Relaxed structures from a DFT study of Cl on As's site in free-standing monolayer arsenene (buckled honeycomb)

They can include metastable forms and reference structures, such as a clean host or a free molecule. Learned potentials proposed many of the starting structures, and made any amorphous part.

A slab (As71Cl, charge +2), relaxed in r2SCAN+rVV10:
72
Lattice="21.371 0 0 -10.6855 18.5078 0 0 0 17" pbc="T T F"
As -5.326 9.234 7.135
As 8.888 9.233 7.131
As 7.103 6.11 7.204
As 17.829 6.111 7.207
As 10.695 6.167 7.218
As 14.238 6.168 7.219
As 1.78 9.214 7.219
As -1.768 9.261 7.186
As 5.329 9.26 7.183
As 12.467 9.274 7.185
As -3.557 12.401 7.185
As 7.118 12.4 7.18
As 10.702 12.356 7.237
As 14.23 12.356 7.24
As 8.944 3.074 7.332
As 12.466 3.082 7.339
As 15.988 3.075 7.333
As 0.022 6.098 7.259
As 3.538 6.097 7.258
As 0.008 12.345 7.265
As 3.552 12.345 7.263
As 1.781 15.427 7.347
As 10.69 -0.002 7.383
As 14.241 -0.001 7.384
As 5.317 2.99 7.37
As 19.615 2.99 7.369
As -1.801 15.439 7.373
As 5.362 15.44 7.373
As -6.797 18.107 7.396
As 10.356 18.103 7.395
As 7.237 0.005 7.466
As 17.692 0.007 7.468
As -5.395 15.707 7.491
As 8.956 15.711 7.494
As 12.465 15.408 7.644
As 1.781 2.758 7.998
As -3.594 10.283 8.541
As 7.156 10.283 8.536
As -1.794 7.19 8.579
As 1.781 7.17 8.631
As 5.356 7.189 8.576
As 8.883 7.193 8.554
As 12.466 7.233 8.583
As 16.049 7.193 8.557
As 10.64 10.243 8.556
As 14.291 10.243 8.559
As -0.001 10.251 8.6
As 3.563 10.251 8.598
As -5.351 13.332 8.599
As 8.911 13.33 8.594
As 7.131 4.094 8.666
As 17.802 4.093 8.668
As 10.698 4.168 8.682
As 14.234 4.169 8.683
As -1.796 13.323 8.661
As 1.781 13.341 8.682
As 5.357 13.322 8.657
As 5.361 0.947 8.818
As 19.57 0.946 8.817
As 12.465 1.04 8.756
As 8.993 1.09 8.814
As 15.937 1.091 8.816
As -0.104 4.159 8.808
As 3.666 4.159 8.809
As 12.465 13.211 8.762
As 0.004 16.441 8.751
As 3.557 16.441 8.751
As -3.499 16.485 8.865
As 7.058 16.487 8.867
As -7.183 16.438 9.104
As 10.744 16.438 9.107
Cl 1.779 1.55 9.869

A slab (As71Cl, charge +2), relaxed in r2SCAN+rVV10:
72
Lattice="21.371 0 0 -10.6855 18.5078 0 0 0 17" pbc="T T F"
As 16.016 9.257 7.52
As -3.554 12.405 7.526
As 7.082 6.099 7.643
As 10.683 6.171 7.608
As 14.243 6.164 7.597
As 8.859 9.227 7.63
As -1.779 9.287 7.628
As 12.439 9.277 7.592
As 14.183 12.369 7.615
As 5.295 2.972 7.728
As 8.945 3.067 7.713
As 12.479 3.075 7.698
As 16.043 3.08 7.733
As -3.551 6.152 7.657
As 1.789 9.226 7.713
As 5.314 9.235 7.696
As 0.025 12.342 7.683
As -6.702 17.989 7.684
As 10.735 -0.001 7.782
As 3.502 6.095 7.76
As -0.002 6.187 7.758
As 3.568 12.336 7.752
As 10.652 12.347 7.752
As 7.116 12.362 7.77
As -1.777 15.442 7.76
As 1.8 15.423 7.761
As 5.363 15.416 7.835
As 3.598 18.496 7.76
As 7.324 0.004 7.85
As 19.601 3.049 7.904
As 8.912 15.494 7.95
As -5.353 15.743 7.9
As 7.141 18.469 7.884
As 1.729 3.13 8.007
As 12.452 15.415 8.035
As 10.59 18.442 8.129
As -3.636 10.328 8.928
As 14.269 10.262 8.946
As -5.356 13.317 8.928
As 10.71 4.164 9.049
As 14.242 4.155 9.05
As 8.881 7.155 8.993
As 12.469 7.221 8.965
As 16.011 7.229 8.959
As 10.65 10.222 9.024
As -1.809 13.323 9.033
As 5.395 0.895 9.122
As 12.517 1.047 9.13
As 7.111 4.051 9.054
As 17.764 4.161 9.14
As 1.768 7.2 9.144
As 5.346 7.153 9.056
As -1.839 7.256 9.053
As 7.123 10.239 9.069
As -0.019 10.278 9.051
As 3.555 10.258 9.104
As 1.769 13.353 9.12
As 0.019 16.442 9.149
As 9.043 1.101 9.21
As 16.007 1.059 9.166
As 3.626 4.067 9.229
As 12.462 13.235 9.188
As 5.329 13.336 9.176
As 8.902 13.327 9.196
As 3.554 16.458 9.168
As -0.066 4.223 9.277
As 7.077 16.446 9.301
As -3.446 16.5 9.265
As 19.489 1.041 9.38
Cl 1.569 1.199 9.432
As -7.182 16.43 9.476
As 10.675 16.4 9.48

A slab (As71Cl), relaxed in r2SCAN+rVV10:
72
Lattice="21.371 0 0 -10.6855 18.5078 0 0 0 17" pbc="T T F"
As 10.686 12.257 6.947
As 12.47 15.278 6.93
As 8.94 15.428 6.94
As 10.619 0.012 7.041
As 14.318 0.013 7.039
As 12.47 3.073 7.039
As 8.883 9.191 7.012
As 12.47 9.188 7.003
As 16.055 9.192 7.03
As -3.574 12.339 6.974
As 7.139 12.34 6.953
As 14.254 12.256 6.957
As -0.006 12.37 7.011
As 3.568 12.37 7.001
As -5.373 15.427 6.953
As -1.821 15.472 6.994
As 1.782 15.465 6.998
As 5.386 15.474 6.982
As -10.319 18.46 7.046
As -7.485 18.459 7.048
As 6.893 0.045 7.107
As 18.044 0.048 7.104
As 8.832 3.077 7.094
As 16.106 3.079 7.101
As 10.665 6.127 7.056
As 14.275 6.128 7.064
As -1.767 9.259 7.093
As 5.33 9.258 7.074
As -3.494 6.122 7.187
As 7.059 6.12 7.171
As 1.781 9.266 7.167
As -1.592 3.129 7.398
As 5.157 3.128 7.392
As 0.061 6.189 7.394
As 3.501 6.187 7.387
As 1.783 3.01 8.22
As 12.466 13.256 8.327
As -5.376 13.358 8.32
As -1.815 13.403 8.349
As 5.382 13.402 8.332
As 8.94 13.357 8.304
As -7.209 16.388 8.32
As 10.772 16.387 8.313
As 8.797 1.015 8.435
As 12.469 1.019 8.393
As 16.141 1.013 8.436
As 10.676 4.074 8.426
As 14.26 4.073 8.432
As 8.902 7.174 8.442
As 12.467 7.157 8.406
As 10.678 10.23 8.351
As 14.255 10.23 8.362
As -3.582 10.312 8.392
As 7.147 10.312 8.371
As 3.59 10.364 8.441
As 1.785 13.411 8.365
As -3.641 16.445 8.381
As 7.207 16.443 8.37
As -0.023 16.458 8.381
As 3.591 16.457 8.376
As 16.033 7.173 8.458
As -0.02 10.365 8.452
As 5.012 0.942 8.56
As 19.926 0.94 8.56
As 7.125 4.077 8.577
As 17.812 4.075 8.587
As -1.808 7.283 8.576
As 5.375 7.283 8.56
As 1.785 7.349 8.72
As -0.134 4.331 9.007
As 3.702 4.332 9.002
Cl 1.785 1.769 10.07

A slab (As71Cl), relaxed in r2SCAN+rVV10:
72
Lattice="21.371 0 0 -10.6855 18.5078 0 0 0 17" pbc="T T F"
As 14.255 0.014 6.944
As 17.836 0.025 6.936
As 15.955 3.126 6.93
As 19.468 3.155 6.912
As -0.009 6.138 6.924
As 17.738 6.217 6.93
As -1.789 9.246 6.943
As 1.563 2.787 7.048
As 12.397 3.1 7.018
As 14.187 6.208 7.003
As 1.808 9.194 6.968
As 5.327 9.189 7.048
As 15.981 9.313 7.027
As 0.023 12.322 6.987
As 3.604 12.319 6.984
As 1.81 15.416 6.987
As 5.413 15.434 6.979
As 0.148 0.337 7.059
As 3.492 5.942 7.107
As 7.085 6.109 7.122
As 10.636 6.174 7.083
As 8.9 9.263 7.073
As 12.441 9.302 7.093
As -3.556 12.354 7.092
As 7.177 12.392 7.059
As 10.722 12.409 7.143
As 9.069 15.6 7.13
As -0.007 18.498 7.083
As 8.829 3.055 7.199
As -7.134 12.425 7.219
As -1.774 15.421 7.172
As 5.291 2.899 7.418
As -5.297 15.468 7.426
As -8.769 15.564 7.44
As -3.576 18.448 7.416
As 3.502 0.037 8.246
As 16.039 1.066 8.291
As 19.577 1.141 8.31
As -0.1 4.074 8.3
As 14.204 4.131 8.346
As 17.715 4.171 8.304
As -1.804 7.173 8.287
As 15.993 7.229 8.349
As 0.015 10.233 8.318
As 1.82 13.347 8.345
As 3.612 16.468 8.322
As 12.509 1.033 8.371
As 1.73 7.133 8.359
As 5.272 7.112 8.448
As 12.437 7.215 8.425
As -3.54 10.247 8.378
As 3.55 10.26 8.368
As 7.112 10.289 8.416
As -1.715 13.304 8.443
As 5.356 13.391 8.376
As 0.09 16.432 8.44
As 7.154 16.532 8.376
As 10.669 4.121 8.464
As 8.866 7.207 8.458
As 10.658 10.311 8.47
As 14.235 10.295 8.478
As 8.943 13.473 8.469
As 9 1.011 8.584
As 3.317 3.87 8.567
As 7.093 4.132 8.607
As -5.275 13.298 8.598
As 12.438 13.387 8.631
As 10.775 16.792 8.589
As -3.421 16.376 8.742
As 5.603 1.04 9.032
As -6.997 16.228 9.046
Cl 2.421 0.668 10.088

A slab (As71Cl), relaxed in r2SCAN+rVV10:
72
Lattice="21.371 0 0 -10.6855 18.5078 0 0 0 17" pbc="T T F"
As 10.616 0.01 7.022
As 14.315 0.01 7.018
As 12.465 3.075 7.038
As 10.685 12.248 6.994
As 14.247 12.25 6.994
As -3.581 12.335 6.981
As 7.142 12.332 6.981
As -0.008 12.366 7.002
As 3.57 12.365 7.002
As 12.466 15.264 6.952
As -5.379 15.418 6.958
As 8.941 15.416 6.954
As -1.825 15.467 6.981
As 1.781 15.46 6.98
As 5.387 15.467 6.977
As -10.315 18.449 7.035
As -7.491 18.449 7.034
As 6.89 0.039 7.091
As 18.044 0.04 7.086
As 8.83 3.078 7.095
As 16.101 3.079 7.087
As 10.662 6.129 7.087
As 14.269 6.13 7.083
As 8.885 9.189 7.058
As 12.466 9.186 7.051
As 16.047 9.191 7.053
As -1.772 9.257 7.091
As 5.333 9.256 7.096
As -3.5 6.123 7.184
As 7.062 6.122 7.193
As 1.781 9.265 7.166
As -1.595 3.128 7.375
As 5.158 3.127 7.383
As 0.06 6.189 7.381
As 3.503 6.188 7.387
As 1.782 3.006 8.197
As -5.373 13.358 8.339
As -1.814 13.402 8.342
As 5.376 13.403 8.341
As 8.934 13.357 8.337
As -7.21 16.39 8.325
As 10.77 16.389 8.323
As 8.794 1.007 8.422
As 12.467 1.012 8.378
As 16.139 1.009 8.415
As 10.673 4.063 8.437
As 14.26 4.063 8.433
As 12.467 7.147 8.442
As 10.676 10.225 8.404
As 14.257 10.225 8.402
As -3.58 10.309 8.403
As 7.141 10.31 8.407
As -0.023 10.363 8.447
As 3.583 10.364 8.449
As 12.466 13.256 8.368
As 1.781 13.411 8.355
As -3.641 16.443 8.372
As 7.203 16.444 8.367
As -0.024 16.455 8.362
As 3.587 16.456 8.359
As 5.009 0.937 8.543
As 19.925 0.94 8.538
As 8.899 7.166 8.48
As 16.035 7.166 8.473
As 7.121 4.068 8.583
As 17.812 4.068 8.573
As -1.808 7.277 8.57
As 5.369 7.278 8.578
As 1.78 7.345 8.715
As -0.137 4.325 8.986
As 3.697 4.324 8.992
Cl 1.78 1.766 10.048

A slab (As71Cl, net moment 2 μB), relaxed in r2SCAN+rVV10:
72
Lattice="21.371 0 0 -10.6855 18.5078 0 0 0 17" pbc="T T F"
As -8.906 15.445 7.148
As -6.963 18.472 7.126
As 10.521 18.472 7.13
As 8.901 9.244 7.23
As 12.466 9.247 7.214
As 16.031 9.243 7.23
As -7.119 12.341 7.193
As -3.559 12.331 7.215
As 0 12.326 7.229
As 3.561 12.326 7.231
As 7.119 12.331 7.218
As 10.678 12.341 7.194
As -5.335 15.428 7.212
As -1.783 15.426 7.226
As 1.781 15.418 7.23
As 5.344 15.427 7.231
As 8.894 15.428 7.217
As 7.137 0.022 7.276
As 10.683 0.002 7.256
As 14.25 0.002 7.26
As 17.795 0.022 7.284
As 8.9 3.077 7.302
As 12.466 3.083 7.27
As 16.032 3.077 7.308
As 7.116 6.142 7.312
As 17.815 6.141 7.316
As 10.681 6.162 7.258
As 14.251 6.162 7.26
As -1.77 9.223 7.259
As 1.78 9.219 7.299
As 5.331 9.224 7.259
As -1.742 3.105 7.444
As 5.301 3.105 7.438
As 0.042 6.112 7.416
As 3.518 6.112 7.414
As 1.78 2.811 8.063
As 12.466 13.397 8.538
As -7.146 16.493 8.533
As 10.707 16.493 8.537
As 12.465 1.019 8.63
As 10.693 4.117 8.645
As 14.237 4.117 8.648
As 8.914 7.208 8.633
As 12.465 7.209 8.61
As 16.017 7.209 8.636
As -3.564 10.279 8.598
As -0.009 10.287 8.627
As 3.569 10.287 8.628
As 7.125 10.278 8.599
As 10.69 10.292 8.578
As 14.242 10.293 8.578
As -5.345 13.357 8.58
As -1.786 13.363 8.589
As 1.78 13.359 8.597
As 5.346 13.363 8.593
As 8.906 13.356 8.583
As -3.568 16.446 8.604
As 0 16.44 8.606
As 3.559 16.44 8.609
As 7.129 16.446 8.611
As 5.32 0.964 8.673
As 8.929 1.017 8.664
As 16.001 1.017 8.67
As 19.612 0.964 8.679
As 7.16 4.108 8.719
As 17.772 4.108 8.725
As -1.791 7.199 8.683
As 5.351 7.198 8.681
As 1.781 7.227 8.765
As -0.093 4.176 8.954
As 3.655 4.176 8.95
Cl 1.782 1.51 9.874

A slab (As71Cl, charge +1, net moment 1 μB), relaxed in r2SCAN+rVV10:
72
Lattice="21.371 0 0 -10.6855 18.5078 0 0 0 17" pbc="T T F"
As 12.467 3.085 7.035
As -0.026 18.494 7.041
As 3.587 18.493 7.046
As 8.887 3.08 7.084
As 16.046 3.079 7.09
As -3.542 6.144 7.135
As 7.103 6.145 7.132
As 10.678 6.164 7.071
As 14.255 6.163 7.072
As -1.771 9.245 7.107
As 1.78 9.233 7.149
As 5.331 9.245 7.108
As 8.9 9.243 7.086
As 12.466 9.243 7.085
As 16.031 9.242 7.085
As -3.571 12.348 7.089
As -0.004 12.337 7.085
As 3.565 12.338 7.087
As 7.13 12.348 7.094
As 10.686 12.327 7.114
As 14.244 12.326 7.112
As -5.349 15.432 7.135
As -1.802 15.426 7.085
As 1.781 15.418 7.059
As 5.362 15.425 7.092
As 8.908 15.431 7.142
As 12.465 15.41 7.142
As -7.044 18.425 7.115
As 10.606 18.424 7.116
As -3.623 18.494 7.129
As 7.182 18.494 7.136
As -1.72 3.09 7.288
As 5.281 3.091 7.285
As 0.045 6.127 7.252
As 3.515 6.127 7.252
As 1.782 2.791 8.059
As 12.464 1.031 8.404
As 10.695 4.101 8.433
As 14.237 4.101 8.436
As 12.466 7.181 8.447
As -0.001 16.459 8.437
As 3.559 16.458 8.441
As 8.906 1.03 8.456
As 16.024 1.03 8.464
As 7.164 4.104 8.536
As 17.769 4.104 8.54
As -1.796 7.209 8.525
As 5.357 7.209 8.524
As 8.909 7.189 8.466
As 16.023 7.19 8.468
As -3.57 10.281 8.464
As -0.01 10.298 8.487
As 3.57 10.298 8.488
As 7.13 10.279 8.466
As 10.683 10.258 8.47
As 14.248 10.258 8.469
As -5.352 13.349 8.494
As 8.912 13.348 8.499
As 12.466 13.344 8.501
As -1.789 13.372 8.462
As 1.779 13.376 8.452
As 5.347 13.37 8.468
As -7.156 16.474 8.54
As -3.571 16.452 8.507
As 7.131 16.451 8.514
As 10.717 16.473 8.542
As 5.269 0.987 8.59
As 19.663 0.986 8.593
As 1.78 7.239 8.615
As -0.116 4.214 8.811
As 3.679 4.213 8.811
Cl 1.78 1.651 9.965

A slab (As71Cl, charge +1, net moment 1 μB), relaxed in r2SCAN+rVV10:
72
Lattice="21.371 0 0 -10.6855 18.5078 0 0 0 17" pbc="T T F"
As 10.451 18.375 7.398
As 8.877 15.386 7.618
As 7.076 18.506 7.631
As 12.455 3.078 7.734
As 16.027 3.075 7.685
As -3.544 6.163 7.74
As 10.679 6.161 7.74
As 14.254 6.168 7.69
As 8.894 9.243 7.714
As -5.331 9.257 7.714
As 12.472 9.255 7.677
As 7.098 12.318 7.693
As 10.678 12.341 7.658
As -7.117 12.354 7.722
As 5.312 15.407 7.684
As -8.849 15.452 7.734
As 3.533 18.497 7.713
As -1.73 3.118 7.754
As -1.756 9.245 7.808
As 5.32 9.232 7.803
As -0.011 12.331 7.839
As 3.535 12.322 7.784
As -3.555 12.362 7.802
As 1.755 15.409 7.791
As -0.026 18.499 7.816
As 8.886 3.087 7.867
As 0.075 6.136 7.921
As 7.117 6.148 7.861
As 1.773 9.234 7.879
As -1.799 15.426 7.879
As -5.332 15.504 7.909
As 3.543 6.162 7.962
As -3.575 18.495 7.962
As 5.333 3.078 8.096
As 3.635 0.025 8.173
As 1.839 3.139 8.18
As 10.642 16.504 8.949
As 19.618 0.96 8.961
As 10.695 10.294 9.046
As 8.893 13.352 9.037
As 7.128 16.45 9.005
As 12.48 1.035 9.128
As 16.013 1.022 9.06
As 14.261 4.116 9.069
As 17.794 4.088 9.089
As 8.939 7.224 9.141
As 12.483 7.209 9.067
As 16.021 7.196 9.083
As -3.586 10.269 9.139
As 7.139 10.29 9.107
As 14.24 10.279 9.071
As 5.353 13.373 9.092
As 12.437 13.364 9.064
As 3.574 16.452 9.102
As 10.725 4.13 9.151
As -1.809 7.177 9.179
As 5.377 7.227 9.245
As -0.017 10.281 9.225
As 3.576 10.293 9.199
As -5.376 13.352 9.166
As -1.791 13.351 9.223
As 1.786 13.367 9.185
As 0.016 16.454 9.207
As 8.945 1.041 9.252
As 7.191 4.152 9.321
As 1.782 7.224 9.328
As -7.188 16.384 9.335
As -3.541 16.437 9.323
As -0.087 4.09 9.351
As 5.445 1.019 9.485
As 3.608 4.205 9.489
Cl 2.043 1.176 9.602

A slab (As71Cl, charge +1, net moment 1 μB), relaxed in HSE06:
72
Lattice="21.3954 0 0 -10.6977 18.5289 0 0 0 17" pbc="T T F"
As 10.432 18.382 7.412
As 8.879 15.398 7.648
As 16.047 3.079 7.721
As 14.273 6.177 7.721
As -5.335 9.271 7.742
As 8.907 9.259 7.743
As 12.489 9.269 7.705
As 7.105 12.333 7.725
As -7.124 12.373 7.748
As 10.69 12.36 7.69
As 5.314 15.425 7.72
As 7.073 18.526 7.664
As -1.731 3.119 7.782
As 12.474 3.083 7.769
As -3.546 6.17 7.768
As 10.695 6.172 7.768
As 5.33 9.248 7.829
As -1.757 9.257 7.839
As 3.539 12.338 7.816
As -3.558 12.379 7.834
As 1.757 15.429 7.826
As -8.862 15.476 7.761
As 3.535 18.52 7.751
As 8.903 3.093 7.892
As 0.076 6.142 7.947
As 7.13 6.16 7.882
As 1.776 9.247 7.906
As -0.011 12.347 7.871
As -1.799 15.446 7.911
As -5.338 15.525 7.937
As -0.021 18.523 7.85
As 3.552 6.176 7.982
As -3.569 18.519 7.986
As 5.346 3.086 8.114
As 3.653 0.034 8.192
As 1.851 3.146 8.196
As 19.628 0.958 8.982
As 7.133 16.468 9.032
As 10.644 16.518 8.968
As 16.028 1.023 9.092
As 14.281 4.125 9.098
As 17.819 4.096 9.114
As 12.5 7.222 9.091
As 16.043 7.207 9.106
As 7.147 10.302 9.131
As 10.71 10.309 9.07
As 14.259 10.295 9.093
As 5.358 13.387 9.12
As 8.901 13.367 9.064
As 12.454 13.386 9.086
As 3.577 16.471 9.134
As 12.494 1.039 9.16
As 10.739 4.14 9.175
As -1.807 7.184 9.201
As 8.952 7.236 9.161
As -3.588 10.283 9.163
As -0.015 10.294 9.249
As 3.581 10.305 9.221
As -5.383 13.373 9.188
As -1.792 13.368 9.249
As 1.787 13.383 9.213
As 0.016 16.476 9.236
As 8.958 1.047 9.276
As 7.204 4.162 9.336
As 1.789 7.233 9.346
As 5.386 7.238 9.261
As -3.543 16.46 9.346
As -0.083 4.093 9.368
As -7.196 16.408 9.354
As 5.464 1.027 9.501
As 3.622 4.218 9.499
Cl 2.071 1.195 9.588

A slab (As71Cl, net moment 2 μB), relaxed in HSE06:
72
Lattice="21.3954 0 0 -10.6977 18.5289 0 0 0 17" pbc="T T F"
As -5.337 15.439 7.133
As -1.781 15.444 7.15
As -8.92 15.463 7.088
As -6.958 18.496 7.068
As 10.517 18.497 7.099
As 7.148 0.032 7.209
As 10.701 0.011 7.199
As 14.268 0.011 7.222
As -1.774 9.232 7.248
As 5.34 9.237 7.249
As 16.048 9.249 7.228
As 8.912 9.254 7.229
As 12.48 9.255 7.217
As -7.128 12.348 7.151
As -3.561 12.336 7.164
As 0.003 12.336 7.181
As 3.568 12.338 7.193
As 7.127 12.341 7.188
As 10.689 12.35 7.163
As 1.787 15.437 7.169
As 5.351 15.446 7.185
As 8.898 15.441 7.169
As 17.813 0.031 7.256
As 8.913 3.093 7.273
As 12.484 3.098 7.259
As 16.051 3.09 7.308
As 7.126 6.157 7.309
As 10.696 6.176 7.266
As 14.268 6.174 7.277
As 17.835 6.152 7.331
As 1.783 9.229 7.287
As 5.301 3.121 7.418
As 0.039 6.125 7.428
As 3.524 6.128 7.416
As -1.739 3.118 7.454
As 1.782 2.833 8.109
As -5.347 13.381 8.513
As -1.787 13.388 8.521
As 1.78 13.382 8.54
As 5.35 13.384 8.548
As 8.915 13.377 8.54
As 12.483 13.42 8.484
As -7.143 16.503 8.456
As -3.571 16.466 8.517
As -0.002 16.461 8.53
As 10.715 16.501 8.48
As 5.337 0.96 8.617
As 8.939 1.014 8.603
As 12.476 1.016 8.588
As 16.016 1.014 8.643
As 10.702 4.118 8.63
As 14.252 4.119 8.648
As 8.922 7.22 8.632
As 12.478 7.222 8.619
As 16.036 7.224 8.644
As -3.566 10.304 8.572
As -0.009 10.311 8.597
As 3.573 10.309 8.602
As 7.131 10.299 8.582
As 10.702 10.314 8.565
As 14.26 10.317 8.56
As 3.56 16.46 8.552
As 7.136 16.463 8.562
As 19.627 0.96 8.66
As 7.169 4.11 8.694
As 17.792 4.114 8.729
As -1.792 7.219 8.685
As 5.359 7.215 8.673
As 1.785 7.246 8.761
As -0.101 4.197 8.97
As 3.675 4.195 8.951
Cl 1.792 1.569 9.932

A slab (As71Cl, charge -1, net moment 1 μB), relaxed in r2SCAN+rVV10:
72
Lattice="21.371 0 0 -10.6855 18.5078 0 0 0 17" pbc="T T F"
As -8.905 15.434 7.033
As -7.082 18.505 7.03
As 10.644 18.505 7.028
As 10.661 0.022 7.145
As 14.271 0.022 7.143
As -3.573 12.317 7.091
As -0.007 12.33 7.081
As 3.568 12.33 7.081
As 7.134 12.317 7.09
As 10.685 12.322 7.102
As 14.248 12.322 7.103
As -5.367 15.427 7.087
As -1.81 15.449 7.079
As 1.78 15.435 7.067
As 5.371 15.449 7.077
As 8.929 15.426 7.085
As 7.056 0.062 7.204
As 17.877 0.062 7.201
As 12.466 3.091 7.221
As 10.68 6.154 7.247
As 14.252 6.155 7.246
As -1.772 9.211 7.179
As 1.781 9.212 7.226
As 5.333 9.211 7.18
As 8.905 9.225 7.18
As 12.466 9.223 7.176
As 16.028 9.225 7.179
As 8.885 3.08 7.266
As 16.047 3.08 7.264
As 7.108 6.131 7.306
As 17.825 6.131 7.304
As 0.051 6.112 7.433
As 3.511 6.112 7.434
As -1.694 3.119 7.45
As 5.256 3.119 7.452
As 1.781 2.844 8.118
As -1.792 13.38 8.432
As 1.781 13.375 8.428
As 5.354 13.38 8.431
As 12.466 13.398 8.434
As 3.569 16.437 8.449
As -7.16 16.506 8.403
As 10.721 16.506 8.401
As 12.467 0.997 8.526
As -3.555 10.293 8.506
As -0.012 10.317 8.514
As 3.573 10.317 8.514
As 7.117 10.293 8.505
As 10.689 10.297 8.514
As 14.244 10.297 8.514
As -5.341 13.356 8.46
As 8.902 13.356 8.458
As -3.598 16.449 8.471
As -0.007 16.437 8.451
As 7.159 16.449 8.468
As 5.215 0.943 8.613
As 19.717 0.943 8.611
As 8.91 0.997 8.583
As 16.023 0.997 8.58
As 10.688 4.096 8.612
As 14.245 4.096 8.611
As 8.91 7.21 8.609
As 12.467 7.202 8.592
As 16.023 7.21 8.608
As 7.151 4.091 8.705
As 17.782 4.091 8.703
As -1.787 7.225 8.651
As 5.349 7.225 8.652
As 1.781 7.269 8.753
As -0.102 4.208 9.004
As 3.663 4.208 9.005
Cl 1.78 1.608 9.972

A slab (As71Cl, charge -2), relaxed in r2SCAN+rVV10:
72
Lattice="21.371 0 0 -10.6855 18.5078 0 0 0 17" pbc="T T F"
As 10.678 0.013 7.022
As 14.251 0.013 7.014
As -0.056 0.127 7.043
As 3.622 0.122 7.049
As -0.003 12.281 7.049
As 3.563 12.28 7.044
As -1.801 15.41 7.03
As 1.779 15.398 6.981
As 5.362 15.409 7.018
As 7.131 0.041 7.104
As 17.8 0.04 7.088
As 8.93 3.098 7.143
As 12.465 3.113 7.109
As 16.001 3.099 7.132
As -1.778 9.198 7.14
As 5.342 9.198 7.138
As -3.584 12.328 7.11
As 7.148 12.329 7.101
As -8.903 15.51 7.101
As -5.389 15.48 7.113
As 8.954 15.483 7.103
As 7.121 6.142 7.223
As 17.811 6.145 7.217
As 10.687 6.186 7.194
As 14.245 6.187 7.191
As 1.78 9.133 7.168
As 8.918 9.259 7.176
As 12.467 9.272 7.194
As 16.015 9.261 7.178
As -7.134 12.377 7.161
As 10.697 12.376 7.157
As -1.771 3.111 7.278
As 5.33 3.109 7.29
As 0.045 5.997 7.311
As 3.519 5.998 7.315
As 1.777 2.077 7.902
As 3.553 16.438 8.346
As 12.467 1 8.393
As 15.977 1.011 8.444
As -1.763 13.361 8.411
As 1.782 13.357 8.371
As 5.325 13.362 8.401
As 0.011 16.437 8.353
As -3.547 16.466 8.425
As 7.108 16.466 8.411
As -7.15 16.605 8.443
As 10.712 16.607 8.437
As 5.353 0.989 8.513
As 8.957 1.011 8.458
As 19.575 0.99 8.501
As 10.701 4.097 8.515
As 14.233 4.096 8.51
As -3.544 10.287 8.497
As 0.005 10.258 8.468
As 3.558 10.258 8.465
As 7.106 10.291 8.492
As 10.685 10.327 8.538
As 14.247 10.326 8.54
As -5.334 13.404 8.493
As 8.897 13.408 8.484
As 12.466 13.465 8.499
As 7.175 4.082 8.579
As 17.756 4.082 8.569
As -1.752 7.149 8.561
As 1.78 7.135 8.636
As 5.314 7.153 8.563
As 8.904 7.211 8.559
As 12.467 7.214 8.559
As 16.028 7.211 8.556
As -0.094 4.023 8.786
As 3.652 4.027 8.793
Cl 1.776 1.393 10.019

A slab (As71Cl, charge -2), relaxed in r2SCAN+rVV10:
72
Lattice="21.371 0 0 -10.6855 18.5078 0 0 0 17" pbc="T T F"
As -1.797 9.237 7.019
As 1.791 9.235 7.016
As -3.583 12.334 7.02
As 0.01 12.344 6.972
As 3.602 12.359 7.017
As -1.792 15.443 7.024
As 1.817 15.449 7.024
As 7.037 0.008 7.12
As 10.669 0.021 7.094
As 14.286 0.023 7.111
As 5.257 3.034 7.11
As 1.635 3.066 7.053
As 3.523 6.089 7.107
As 7.085 6.133 7.144
As -0.049 6.15 7.101
As 17.777 6.182 7.135
As 5.351 9.229 7.081
As 8.897 9.234 7.145
As 15.998 9.237 7.103
As 14.244 12.306 7.13
As 7.162 12.363 7.1
As -5.382 15.391 7.107
As 5.44 15.481 7.132
As -7.207 18.391 7.06
As 8.854 3.069 7.152
As 12.445 3.089 7.156
As 16.045 3.094 7.202
As 10.661 6.155 7.17
As 14.225 6.159 7.174
As 12.446 9.24 7.169
As 10.701 12.352 7.192
As 17.973 0.048 7.29
As 19.566 3.061 7.28
As 12.435 15.419 7.278
As 9.027 15.546 7.287
As 0.864 0.5 7.907
As 0.001 10.293 8.345
As -1.769 13.36 8.348
As 1.786 13.367 8.35
As 3.431 4.008 8.448
As 1.753 7.2 8.419
As -3.546 10.291 8.393
As 3.552 10.298 8.384
As 5.355 13.379 8.429
As -3.573 16.425 8.428
As 0.009 16.434 8.395
As 3.579 16.455 8.435
As 5.187 0.971 8.457
As 8.87 0.999 8.488
As 12.463 1.005 8.473
As 16.073 1.02 8.537
As 0.017 4.137 8.512
As 7.033 4.064 8.497
As 10.641 4.089 8.521
As 14.226 4.101 8.537
As -1.801 7.246 8.454
As 5.298 7.182 8.475
As 8.86 7.175 8.514
As 12.441 7.185 8.535
As 16.023 7.215 8.503
As 7.1 10.292 8.46
As 10.662 10.272 8.527
As 14.257 10.271 8.5
As -5.311 13.322 8.455
As 8.918 13.41 8.528
As -7.095 16.453 8.517
As 17.797 4.168 8.567
As 12.506 13.33 8.56
As 7.168 16.477 8.604
As 19.607 1.146 8.779
As 10.795 16.406 8.78
Cl 1.447 0.837 10.028
